Relaxed structures from a DFT study of these cases:
- a Si dangling bond (backed by three N) with P in place of the Si near the interface of Si3N4 on the polar faces of GaN
- a Si dangling bond (backed by three N) near the interface of Si3N4 on the polar faces of GaN

They can include metastable forms and reference structures, such as a clean host or a free molecule. Learned potentials proposed many of the starting structures, and made any amorphous part.

A periodic cell (Ga75H20N146PSi49, charge -1, net moment 1 μB), relaxed in r2SCAN:
291
Lattice="11.4786 0 0 -0.4415 11.4701 0 -0.2932 -0.2245 23.9293" pbc="T T T"
H 7.268 10.321 0.03
N 10.169 1.23 0.436
N 0.058 6.637 0.556
N 9.212 4.421 0.696
N 6.203 5.055 0.689
N 7.007 1.98 0.776
N 3.813 2.7 0.807
N 0.755 3.574 0.847
N 2.183 8.866 0.844
N 10.56 9.649 0.793
N 4.308 11.098 0.793
N 1.701 0.43 0.89
N 3.069 5.795 0.896
N 5.284 8.101 0.891
N 8.349 7.386 0.971
N 7.43 10.423 1.021
Ga 8.748 2.516 1.233
Ga 5.685 3.224 1.24
Ga 9.246 10.982 1.317
Ga 6.532 0.295 1.43
Ga 0.413 1.685 1.353
Ga 2.595 4.09 1.436
Ga 10.972 4.891 1.432
Ga 4.779 6.273 1.374
Ga 1.8 7.043 1.378
Ga 10.17 7.856 1.36
Ga 0.858 10.184 1.403
Ga 3.392 0.912 1.466
Ga 7.889 5.586 1.481
Ga 3.933 9.347 1.501
Ga 7.018 8.63 1.561
N 0.363 1.751 3.341
N 8.809 2.517 3.26
N 5.663 3.289 3.284
N 10.127 7.86 3.327
N 9.234 10.947 3.302
N 6.543 0.212 3.391
N 3.489 0.959 3.417
N 2.579 4.012 3.394
N 10.982 4.846 3.353
N 7.899 5.563 3.401
N 4.835 6.331 3.365
N 1.704 7.104 3.365
N 3.923 9.373 3.421
N 0.827 10.129 3.379
N 7.017 8.628 3.469
Ga 7.008 2.026 3.912
Ga 1.693 0.464 3.981
Ga 10.098 1.249 3.987
Ga 3.928 2.756 3.993
Ga 0.82 3.518 3.991
Ga 9.227 4.274 3.984
Ga 6.113 5.034 3.993
Ga 3.044 5.814 3.958
Ga -0.037 6.613 4.027
Ga 8.368 7.351 4.02
Ga 2.136 8.871 4.03
Ga 10.543 9.659 3.984
Ga 7.465 10.446 4
Ga 5.244 8.089 4.052
Ga 4.359 11.169 4.053
N 7.011 2.002 5.905
N 9.226 4.282 5.937
N 6.124 5.04 5.946
N 3.034 5.814 5.936
N 10.537 9.657 5.945
N 1.695 0.466 5.961
N 10.099 1.232 5.956
N 3.916 2.754 5.958
N 0.82 3.518 5.952
N -0.057 6.591 5.974
N 8.354 7.356 5.964
N 5.237 8.103 5.99
N 2.14 8.884 5.979
N 7.462 10.426 5.957
N 4.353 11.167 5.999
Ga 6.568 0.225 6.587
Ga 3.456 0.979 6.608
Ga 0.387 1.74 6.618
Ga 8.764 2.499 6.576
Ga 5.682 3.253 6.579
Ga 2.59 4.031 6.585
Ga 10.99 4.794 6.591
Ga 7.89 5.561 6.554
Ga 4.794 6.304 6.589
Ga 1.726 7.09 6.591
Ga 10.112 7.887 6.606
Ga 7.012 8.636 6.574
Ga 3.906 9.379 6.61
Ga 0.818 10.161 6.621
Ga 9.222 10.921 6.609
N 8.761 2.501 8.533
N 5.672 3.243 8.535
N 10.998 4.795 8.544
N 7.884 5.571 8.496
N 4.795 6.293 8.541
N 1.724 7.092 8.536
N 7.002 8.634 8.52
N 6.553 0.202 8.554
N 3.451 0.974 8.569
N 0.393 1.733 8.594
N 2.584 4.024 8.55
N 10.114 7.91 8.557
N 3.898 9.362 8.551
N 0.821 10.152 8.594
N 9.219 10.913 8.572
Ga 9.208 4.305 9.123
Ga -0.048 6.605 9.14
Ga 8.338 7.359 9.121
Ga 5.239 8.087 9.138
Ga 10.089 1.233 9.191
Ga 6.996 1.984 9.185
Ga 3.903 2.756 9.21
Ga 0.84 3.519 9.236
Ga 6.133 5.021 9.153
Ga 3.02 5.803 9.195
Ga 2.14 8.863 9.222
Ga 7.446 10.404 9.188
Ga 4.324 11.148 9.172
Ga 1.712 0.448 9.277
Ga 10.55 9.685 9.288
N 9.199 4.342 11.047
N 8.346 7.378 11.037
N 10.063 1.243 11.132
N 6.144 4.986 11.105
N 3.007 5.803 11.141
N -0.059 6.636 11.06
N 5.248 8.05 11.075
N 4.279 11.096 11.109
N 6.993 1.962 11.153
N 3.898 2.759 11.166
N 0.83 3.528 11.234
N 2.148 8.832 11.179
N 7.428 10.396 11.157
N 1.716 0.427 11.257
N 10.554 9.742 11.322
Ga 6.475 0.158 11.722
Ga 8.774 2.566 11.693
Ga 10.962 4.867 11.653
Ga 7.872 5.623 11.718
Ga 4.799 6.254 11.702
Ga 10.092 7.897 11.741
Ga 7 8.588 11.707
Ga 0.353 1.711 11.847
Ga 5.668 3.218 11.776
Ga 1.676 7.05 11.819
Ga 3.934 9.285 11.753
Ga 3.486 0.965 11.862
Ga 2.605 4.053 11.922
Ga 9.126 11.002 11.872
Ga 0.932 10.103 12.012
H 3.718 1.106 13.436
H 0.209 1.519 13.383
N 8.945 2.944 13.543
N 6.101 -0.004 13.554
N 10.791 5.191 13.585
N 8.08 5.768 13.635
N 5.013 6.102 13.595
N 9.993 7.811 13.638
N 6.984 8.278 13.596
N 1.397 7.114 13.741
N 4.056 8.676 13.743
N 2.946 4.276 13.794
N 9.025 -0.02 13.927
N 5.579 3.131 13.865
H -0.018 4.525 14.006
N 1.565 9.798 13.955
H 6.55 3.386 14.083
Si 9.149 4.563 14.083
H 4.255 9.611 14.132
Si 8.396 7.411 14.162
Si 5.493 7.608 14.2
Si -0.222 6.824 14.274
Si 4.551 4.651 14.352
H 0.451 2.649 14.453
Si 2.381 8.32 14.487
H 9.325 10.955 14.478
Si 5.615 1.328 14.596
Si 6.959 11.162 14.627
Si 8.841 1.704 14.703
N 0.552 3.391 15.149
Si 0.888 10.576 15.249
N 7.268 1.366 15.278
Si 2.176 3.899 15.268
N 1.516 0.784 15.484
N 9.203 4.309 15.748
N 10.661 10.624 15.665
N 3.373 2.731 15.835
N 4.659 0.459 15.904
N 10.105 1.819 15.889
N 5.686 7.645 15.907
N 8.457 7.837 15.872
N 6.592 10.173 15.945
N -0.399 6.762 16.02
N 4.699 4.838 16.076
Si 10.614 3.44 16.177
N 2.795 8.018 16.17
Si -0.105 0.783 16.272
Si 3.017 1.167 16.256
H 9.03 5.087 16.37
N 1.948 5.241 16.401
Si 7.029 8.581 16.459
Si 9.794 7.551 16.916
Si 4.367 7.911 16.91
N 1.27 9.999 16.889
Si 5.264 10.869 16.947
Si 4.559 3.342 16.965
H 6.493 2.102 17.111
Si 3.442 5.379 17.212
Si 0.495 5.728 17.162
Si -0.384 10.173 17.291
N 4.228 9.566 17.514
N 11.073 4.181 17.619
Si 2.501 9.153 17.605
N 5.733 2.405 17.719
N 2.556 1.325 17.891
H 6.812 6.03 17.868
N 10.284 8.893 17.938
N -0.159 0.294 17.99
N 9.397 6.397 18.109
N 4.063 6.679 18.111
N 6.768 0.13 18.213
N 3.502 3.976 18.187
N 7.053 8.761 18.167
H 2 0.59 18.301
N 0.599 6.73 18.588
H 8.644 2.145 18.818
Si 7.925 5.964 18.83
Si 2.744 2.668 18.926
Si 7.312 10.37 18.899
N 9.624 2.187 19.081
Si 10.045 3.866 19.059
Si 5.754 1.333 19.213
N 2.101 8.831 19.337
Si 10.324 0.66 19.392
N 8.345 4.403 19.377
Si 10.578 6.467 19.397
N 8.946 10.652 19.478
Si 10.085 9.272 19.642
Si 6.497 8.108 19.737
Si 4.289 6.232 19.848
N 4.062 2.132 19.903
Si 1.609 7.245 19.935
N 1.448 2.983 20.035
N 4.498 11.27 19.991
N 10.973 4.92 20.079
N 5.428 4.861 20.171
N 2.566 5.842 20.263
N 7.505 6.855 20.269
N 9.904 7.742 20.324
N 4.891 7.885 20.291
N 6.632 9.726 20.343
N 2.128 0.293 20.498
N 6.412 2.443 20.471
Si 7.068 4.009 20.463
Si 1.201 4.617 20.645
N -0.048 9.868 20.591
Si 1.705 10.03 20.599
Si 3.771 0.673 20.792
Si 4.752 9.675 20.837
Si 4.827 3.357 20.862
N 10.944 0.914 21.094
Si 1.092 1.544 21.059
H -0.41 10.684 21.1
Si 8.703 7.368 21.494
H 0.16 8.196 21.518
N 0.715 7.341 21.557
N 3.092 9.799 21.728
Si 7.244 10.076 21.934
N 8.341 0.271 22.148
N 3.994 3.638 22.243
N 7.407 4.333 22.184
N 0.785 4.788 22.343
N 8.235 8.759 22.332
H 7.531 0.844 22.412
N 9.583 6.03 22.379
N 5.506 10.1 22.435
N 4.012 0.893 22.473
Si 9.783 1.243 22.486
N 10.093 3.018 22.519
N 1.506 2.147 22.602
Si -0.131 6.216 22.657
Si 9.004 4.404 22.846
P 6.164 5.341 22.928
Si 3.281 2.359 23.006
Si 4.017 10.793 22.968
Si 0.334 3.313 23.051
H 10.196 9.403 23.701
H 5.041 7.955 23.802
H 1.952 8.645 23.751
H 7.974 7.26 23.886

A periodic cell (Ga75H20N146PSi49), relaxed in r2SCAN:
291
Lattice="11.4786 0 0 -0.4415 11.4701 0 -0.2932 -0.2245 23.9293" pbc="T T T"
H 7.241 10.291 0.02
N 10.159 1.227 0.445
N 0.025 6.624 0.545
N 9.176 4.397 0.689
N 6.12 4.955 0.719
N 1.683 0.428 0.836
N 6.998 1.944 0.792
N 3.837 2.711 0.844
N 0.758 3.563 0.839
N 2.163 8.85 0.825
N 10.535 9.629 0.78
N 4.3 11.085 0.782
N 3.049 5.768 0.858
N 8.297 7.348 0.92
N 5.261 8.069 0.881
N 7.416 10.393 1.009
Ga 8.736 2.49 1.249
Ga 10.128 7.834 1.345
Ga 9.229 10.967 1.314
Ga 6.529 0.26 1.45
Ga 0.4 1.674 1.358
Ga 5.697 3.152 1.383
Ga 10.944 4.87 1.419
Ga 7.836 5.554 1.443
Ga 4.741 6.26 1.405
Ga 1.777 7.023 1.361
Ga 0.837 10.178 1.381
Ga 3.369 0.895 1.452
Ga 2.578 4.08 1.468
Ga 3.913 9.33 1.483
Ga 6.993 8.606 1.553
N 0.353 1.736 3.335
N 8.793 2.498 3.267
N 10.962 4.827 3.339
N 1.689 7.084 3.347
N 10.1 7.841 3.307
N 9.217 10.932 3.294
N 6.53 0.189 3.401
N 3.47 0.942 3.402
N 5.652 3.254 3.353
N 2.566 3.997 3.408
N 7.865 5.543 3.365
N 4.811 6.309 3.373
N 3.906 9.356 3.404
N 0.811 10.118 3.356
N 6.997 8.606 3.457
Ga 1.678 0.445 3.986
Ga 10.088 1.232 3.989
Ga 7.008 1.991 3.954
Ga 3.901 2.729 4.021
Ga 0.798 3.504 3.997
Ga 9.204 4.262 3.976
Ga 6.096 5.02 4.013
Ga 3.02 5.801 3.98
Ga -0.056 6.597 4.013
Ga 8.345 7.327 4.01
Ga 2.118 8.856 4.016
Ga 10.527 9.641 3.972
Ga 7.453 10.421 4.004
Ga 5.225 8.076 4.052
Ga 4.34 11.15 4.052
N 7.004 1.983 5.927
N 9.21 4.271 5.928
N 3.019 5.801 5.944
N 10.525 9.643 5.933
N 1.684 0.453 5.959
N 10.09 1.219 5.954
N 3.9 2.739 5.973
N 0.806 3.506 5.952
N 6.111 5.027 5.955
N -0.069 6.579 5.96
N 8.339 7.338 5.951
N 5.223 8.09 5.986
N 2.127 8.871 5.965
N 7.451 10.409 5.956
N 4.34 11.154 5.996
Ga 6.557 0.204 6.595
Ga 3.443 0.961 6.619
Ga 0.377 1.727 6.622
Ga 8.759 2.489 6.583
Ga 5.67 3.239 6.59
Ga 2.574 4.019 6.597
Ga 10.976 4.785 6.588
Ga 7.88 5.548 6.561
Ga 4.781 6.295 6.597
Ga 1.709 7.081 6.591
Ga 10.099 7.873 6.598
Ga 7.001 8.619 6.573
Ga 3.891 9.366 6.609
Ga 0.806 10.146 6.618
Ga 9.213 10.907 6.608
N 8.757 2.494 8.536
N 5.665 3.234 8.541
N 10.99 4.787 8.541
N 7.878 5.562 8.498
N 4.786 6.285 8.544
N 1.716 7.085 8.534
N 10.107 7.901 8.548
N 6.995 8.624 8.517
N 3.89 9.354 8.549
N 6.546 0.192 8.558
N 3.444 0.964 8.575
N 0.387 1.725 8.596
N 2.575 4.016 8.556
N 0.815 10.145 8.59
N 9.213 10.906 8.569
Ga 9.203 4.298 9.127
Ga -0.056 6.598 9.137
Ga 8.332 7.351 9.12
Ga 5.232 8.079 9.139
Ga 10.084 1.225 9.195
Ga 6.991 1.976 9.187
Ga 3.895 2.748 9.216
Ga 0.832 3.512 9.241
Ga 6.127 5.014 9.157
Ga 3.011 5.797 9.199
Ga 2.132 8.856 9.222
Ga 7.441 10.395 9.186
Ga 4.316 11.139 9.175
Ga 1.705 0.44 9.282
Ga 10.544 9.677 9.282
N 8.344 7.375 11.035
N 10.063 1.241 11.135
N 9.198 4.339 11.052
N 6.141 4.983 11.108
N 3.005 5.8 11.145
N -0.059 6.633 11.057
N 5.245 8.045 11.076
N 4.277 11.092 11.111
N 6.993 1.959 11.156
N 3.895 2.755 11.172
N 0.827 3.525 11.24
N 2.145 8.831 11.18
N 7.428 10.392 11.155
N 1.716 0.426 11.264
N 10.554 9.741 11.316
Ga 6.475 0.154 11.715
Ga 8.773 2.563 11.699
Ga 10.96 4.866 11.654
Ga 7.871 5.621 11.716
Ga 4.797 6.25 11.706
Ga 10.092 7.895 11.732
Ga 6.998 8.585 11.703
Ga 3.932 9.281 11.75
Ga 5.667 3.216 11.775
Ga 1.675 7.049 11.818
Ga 3.488 0.962 11.865
Ga 0.351 1.709 11.854
Ga 2.603 4.051 11.927
Ga 9.127 10.998 11.867
Ga 0.928 10.103 12.011
H 3.756 1.115 13.444
H 0.211 1.517 13.392
N 6.104 -0.007 13.548
N 8.949 2.948 13.551
N 10.795 5.199 13.587
N 8.083 5.774 13.633
N 5.013 6.099 13.603
N 9.998 7.818 13.63
N 6.984 8.279 13.593
N 1.403 7.125 13.741
N 4.06 8.678 13.743
N 2.952 4.271 13.803
N 9.028 -0.011 13.934
N 5.58 3.13 13.867
H -0.012 4.534 14.005
N 1.568 9.814 13.963
H 6.552 3.38 14.086
Si 9.152 4.57 14.082
Si 8.402 7.417 14.149
H 4.265 9.616 14.124
Si 5.496 7.607 14.196
Si -0.217 6.835 14.267
Si 4.558 4.646 14.359
H 0.449 2.658 14.457
Si 2.385 8.335 14.484
H 9.327 10.962 14.482
Si 5.601 1.325 14.578
Si 6.962 11.168 14.618
Si 8.839 1.71 14.712
N 0.553 3.397 15.157
N 7.259 1.368 15.28
Si 2.177 3.902 15.273
Si 0.899 10.597 15.258
N 1.525 0.804 15.518
N 9.204 4.325 15.75
N 10.674 10.642 15.683
N 4.659 0.454 15.908
N 10.098 1.833 15.912
N 3.37 2.735 15.855
N 5.695 7.644 15.908
N 8.471 7.856 15.857
N 6.591 10.168 15.928
N -0.385 6.786 16.017
N 4.712 4.829 16.091
Si 10.614 3.457 16.178
N 2.807 8.039 16.172
Si -0.101 0.802 16.288
Si 3.026 1.174 16.291
H 9.043 5.115 16.361
N 1.956 5.251 16.404
Si 7.04 8.582 16.444
Si 9.807 7.582 16.9
Si 4.378 7.922 16.905
N 1.292 10.024 16.901
Si 5.275 10.859 16.921
Si 4.542 3.337 16.987
H 6.423 2.053 17.062
Si 3.451 5.39 17.209
Si 0.502 5.749 17.157
Si -0.36 10.194 17.304
N 4.252 9.573 17.535
N 11.073 4.207 17.618
Si 2.514 9.162 17.607
N 5.701 2.356 17.722
H 6.813 6.036 17.84
N 2.613 1.349 17.945
N 10.305 8.912 17.944
N -0.139 0.313 18.01
N 9.397 6.431 18.091
N 4.066 6.695 18.107
N 6.865 0.115 18.173
N 3.502 3.997 18.205
N 7.09 8.762 18.156
H 2.07 0.607 18.359
N 0.606 6.745 18.593
H 8.746 2.134 18.657
Si 7.927 5.986 18.8
Si 7.38 10.354 18.883
Si 2.674 2.734 18.951
N 9.646 2.201 19.126
Si 10.064 3.882 19.059
Si 5.935 1.27 19.152
N 8.358 4.424 19.349
N 2.11 8.846 19.342
Si 10.368 0.681 19.425
Si 10.566 6.51 19.375
N 8.984 10.668 19.51
Si 10.114 9.292 19.65
Si 6.502 8.122 19.723
Si 4.279 6.276 19.836
Si 1.605 7.265 19.948
N 4.983 -0.05 19.954
N 1.283 3.025 19.961
N 10.928 4.977 20.081
N 3.785 2.328 20.176
N 5.428 4.902 20.168
N 7.498 6.858 20.25
N 2.566 5.856 20.278
N 9.899 7.767 20.323
N 4.895 7.925 20.277
N 6.642 9.754 20.319
N 6.401 2.474 20.37
N 2.148 0.32 20.515
Si 7.118 4.041 20.454
Si 1.121 4.65 20.616
N -0.023 9.887 20.602
Si 1.723 10.064 20.587
Si 3.78 0.749 20.806
Si 4.909 3.373 20.773
Si 4.785 9.739 20.806
N 10.994 0.933 21.142
Si 1.135 1.599 21.058
H -0.384 10.699 21.119
Si 8.691 7.368 21.474
H 0.164 8.231 21.529
N 0.702 7.365 21.57
N 3.144 9.881 21.678
Si 7.264 10.095 21.918
N 8.365 0.285 22.146
N 7.339 4.292 22.194
N 0.771 4.827 22.326
N 8.208 8.746 22.323
N 4.578 3.64 22.45
N 9.538 6.02 22.367
N 5.535 10.15 22.406
H 7.565 0.824 22.503
N 4.087 0.942 22.482
Si 9.804 1.257 22.502
N 1.686 2.309 22.54
N 10.118 3.031 22.525
Si -0.171 6.232 22.651
Si 8.951 4.389 22.843
P 5.706 4.907 22.916
Si 0.38 3.35 23.046
Si 4.057 10.827 22.962
Si 3.441 2.409 23.055
H 1.925 8.622 23.732
H 10.167 9.389 23.688
H 7.949 7.281 23.839
H 5.01 7.884 23.789

A periodic cell (Ga75H20N146PSi49, charge +1, net moment 1 μB), relaxed in r2SCAN:
291
Lattice="11.4786 0 0 -0.4415 11.4701 0 -0.2932 -0.2245 23.9293" pbc="T T T"
H 7.256 10.298 0.015
N 10.159 1.232 0.445
N 0.025 6.626 0.539
N 9.18 4.399 0.691
N 6.149 4.958 0.688
N 1.686 0.432 0.824
N 6.996 1.96 0.776
N 3.834 2.713 0.843
N 0.759 3.564 0.835
N 3.051 5.765 0.829
N 2.168 8.852 0.819
N 10.54 9.635 0.775
N 4.303 11.088 0.78
N 8.303 7.36 0.915
N 5.27 8.072 0.864
N 7.421 10.402 1.004
Ga 8.741 2.486 1.264
Ga 10.137 7.845 1.35
Ga 9.236 10.969 1.32
Ga 6.532 0.264 1.446
Ga 0.403 1.673 1.363
Ga 5.681 3.12 1.424
Ga 10.956 4.875 1.427
Ga 4.723 6.282 1.399
Ga 1.78 7.027 1.356
Ga 0.842 10.182 1.381
Ga 3.366 0.886 1.466
Ga 2.575 4.086 1.472
Ga 7.874 5.575 1.459
Ga 3.916 9.334 1.485
Ga 6.999 8.617 1.555
N 0.357 1.739 3.334
N 8.794 2.501 3.267
N 10.965 4.831 3.339
N 1.695 7.085 3.337
N 10.106 7.845 3.305
N 9.221 10.936 3.294
N 6.533 0.197 3.394
N 3.474 0.945 3.404
N 5.654 3.261 3.358
N 2.569 4.002 3.404
N 7.868 5.547 3.364
N 4.817 6.311 3.354
N 3.911 9.359 3.4
N 0.816 10.122 3.352
N 7.001 8.611 3.453
Ga 1.68 0.446 3.995
Ga 10.093 1.233 3.996
Ga 7.015 1.991 3.969
Ga 3.895 2.732 4.032
Ga 0.801 3.506 4.003
Ga 9.209 4.264 3.984
Ga 6.1 5.03 4.02
Ga 3.023 5.806 3.986
Ga -0.05 6.602 4.017
Ga 8.351 7.337 4.016
Ga 2.121 8.859 4.017
Ga 10.533 9.646 3.977
Ga 7.457 10.426 4.007
Ga 5.23 8.081 4.053
Ga 4.345 11.153 4.056
N 7.006 1.987 5.929
N 9.213 4.274 5.928
N 3.024 5.805 5.941
N 10.529 9.646 5.932
N 1.687 0.456 5.96
N 10.093 1.223 5.953
N 3.902 2.742 5.974
N 0.809 3.509 5.952
N 6.113 5.032 5.953
N -0.065 6.582 5.958
N 8.343 7.342 5.95
N 5.226 8.091 5.981
N 2.13 8.874 5.962
N 7.454 10.413 5.954
N 4.343 11.157 5.994
Ga 6.559 0.206 6.602
Ga 3.446 0.963 6.624
Ga 0.38 1.73 6.629
Ga 8.763 2.492 6.589
Ga 5.673 3.243 6.596
Ga 2.576 4.023 6.603
Ga 10.979 4.788 6.592
Ga 7.883 5.552 6.565
Ga 4.784 6.299 6.603
Ga 1.713 7.085 6.595
Ga 10.104 7.877 6.601
Ga 7.003 8.623 6.576
Ga 3.894 9.368 6.611
Ga 0.809 10.149 6.623
Ga 9.216 10.91 6.611
N 8.759 2.497 8.537
N 5.667 3.237 8.542
N 10.992 4.79 8.541
N 7.88 5.565 8.498
N 4.789 6.288 8.545
N 1.719 7.088 8.533
N 10.11 7.904 8.547
N 6.997 8.626 8.516
N 3.893 9.356 8.548
N 6.548 0.194 8.559
N 3.446 0.967 8.576
N 0.39 1.728 8.597
N 2.578 4.019 8.557
N 0.818 10.148 8.591
N 9.215 10.909 8.568
Ga 9.206 4.301 9.13
Ga -0.053 6.601 9.14
Ga 8.335 7.354 9.122
Ga 5.235 8.082 9.142
Ga 10.087 1.227 9.198
Ga 6.994 1.978 9.191
Ga 3.898 2.751 9.22
Ga 0.834 3.514 9.244
Ga 6.129 5.017 9.16
Ga 3.014 5.8 9.202
Ga 2.135 8.859 9.224
Ga 7.445 10.396 9.188
Ga 4.319 11.14 9.177
Ga 1.708 0.442 9.287
Ga 10.547 9.679 9.284
N 8.346 7.378 11.035
N 10.065 1.243 11.137
N 9.199 4.34 11.053
N 6.143 4.985 11.108
N 3.006 5.801 11.146
N -0.058 6.635 11.058
N 5.247 8.046 11.077
N 4.278 11.094 11.112
N 6.994 1.96 11.157
N 3.897 2.758 11.174
N 0.829 3.528 11.241
N 2.147 8.833 11.181
N 7.431 10.393 11.155
N 1.721 0.43 11.27
N 10.556 9.743 11.316
Ga 6.478 0.153 11.714
Ga 8.775 2.564 11.7
Ga 10.961 4.868 11.654
Ga 7.872 5.623 11.716
Ga 4.798 6.251 11.706
Ga 10.094 7.898 11.731
Ga 7 8.587 11.703
Ga 5.67 3.218 11.776
Ga 1.677 7.051 11.817
Ga 3.933 9.282 11.75
Ga 3.494 0.965 11.864
Ga 0.352 1.713 11.856
Ga 2.604 4.053 11.927
Ga 9.129 11 11.866
Ga 0.93 10.105 12.01
H 3.786 1.125 13.449
H 0.212 1.523 13.395
N 6.103 -0.017 13.546
N 8.946 2.948 13.553
N 10.795 5.199 13.588
N 8.083 5.776 13.632
N 5.013 6.098 13.603
N 10 7.82 13.63
N 6.984 8.281 13.595
N 1.405 7.125 13.742
N 4.06 8.678 13.745
N 2.952 4.268 13.805
N 9.026 -0.01 13.935
N 5.58 3.131 13.867
H -0.012 4.535 14.003
N 1.569 9.816 13.964
H 6.552 3.377 14.09
Si 9.15 4.571 14.081
Si 8.403 7.418 14.146
H 4.267 9.617 14.122
Si 5.497 7.606 14.193
Si -0.215 6.836 14.263
Si 4.559 4.644 14.357
H 0.445 2.661 14.454
Si 2.385 8.335 14.481
H 9.324 10.961 14.481
Si 5.591 1.319 14.564
Si 6.96 11.165 14.616
Si 8.832 1.709 14.711
N 0.551 3.395 15.16
N 7.25 1.365 15.278
Si 2.176 3.898 15.272
Si 0.897 10.598 15.257
N 1.522 0.805 15.521
N 10.672 10.642 15.685
N 9.202 4.329 15.75
N 4.655 0.449 15.908
N 10.09 1.833 15.917
N 3.367 2.732 15.861
N 5.694 7.639 15.908
N 8.472 7.856 15.856
N 6.589 10.164 15.927
N -0.382 6.787 16.017
N 4.714 4.824 16.093
Si 10.61 3.457 16.174
N 2.806 8.039 16.174
Si -0.105 0.804 16.285
Si 3.024 1.169 16.291
H 9.048 5.124 16.355
N 1.957 5.243 16.412
Si 7.04 8.578 16.439
Si 9.81 7.586 16.893
Si 4.377 7.923 16.9
N 1.293 10.029 16.904
Si 5.27 10.852 16.91
H 6.419 2.043 17.046
Si 4.544 3.332 16.983
Si 3.455 5.385 17.207
Si 0.502 5.749 17.154
Si -0.36 10.197 17.304
N 4.254 9.569 17.543
N 11.068 4.207 17.617
Si 2.513 9.162 17.603
N 5.708 2.352 17.718
H 6.807 6.034 17.836
N 10.308 8.912 17.947
N -0.143 0.315 18.012
N 2.618 1.345 17.951
N 9.397 6.436 18.087
N 4.067 6.693 18.106
N 6.874 0.107 18.166
N 3.515 3.995 18.216
N 7.091 8.753 18.156
H 2.063 0.606 18.356
H 8.772 2.128 18.589
N 0.604 6.74 18.596
Si 7.929 5.999 18.787
Si 2.659 2.736 18.943
Si 7.383 10.346 18.878
Si 5.95 1.258 19.132
N 9.633 2.2 19.128
Si 10.066 3.878 19.053
N 8.353 4.434 19.35
N 2.107 8.845 19.343
Si 10.361 0.681 19.421
Si 10.562 6.511 19.371
N 8.981 10.664 19.515
Si 10.114 9.291 19.648
Si 6.496 8.121 19.719
Si 4.26 6.293 19.826
Si 1.598 7.266 19.947
N 4.986 -0.033 19.95
N 1.26 3.025 19.951
N 10.913 4.978 20.082
N 3.737 2.344 20.208
N 5.419 4.919 20.196
N 2.561 5.857 20.283
N 7.488 6.85 20.251
N 9.894 7.766 20.323
N 4.89 7.923 20.286
N 6.635 9.752 20.315
N 6.385 2.488 20.353
Si 7.088 4.056 20.402
N 2.141 0.318 20.516
Si 1.106 4.65 20.608
N -0.027 9.883 20.609
Si 1.716 10.062 20.584
Si 4.896 3.369 20.731
Si 3.772 0.749 20.801
Si 4.783 9.746 20.8
Si 1.125 1.598 21.047
N 10.986 0.936 21.143
H -0.389 10.694 21.127
Si 8.685 7.369 21.468
H 0.162 8.234 21.533
N 0.696 7.365 21.571
N 3.144 9.889 21.671
Si 7.259 10.091 21.914
N 8.361 0.28 22.152
N 7.322 4.278 22.208
N 0.764 4.826 22.32
N 8.193 8.736 22.324
N 9.526 6.01 22.364
N 5.532 10.149 22.403
H 7.568 0.803 22.545
N 4.09 0.94 22.479
Si 9.801 1.248 22.504
N 1.682 2.311 22.533
N 10.11 3.031 22.523
N 4.615 3.602 22.45
Si -0.171 6.234 22.649
Si 8.984 4.391 22.861
Si 0.378 3.354 23.047
P 5.817 4.63 22.957
Si 4.056 10.822 22.962
Si 3.405 2.371 23.064
H 1.929 8.627 23.726
H 10.176 9.397 23.684
H 7.961 7.3 23.834
H 5.014 7.924 23.775
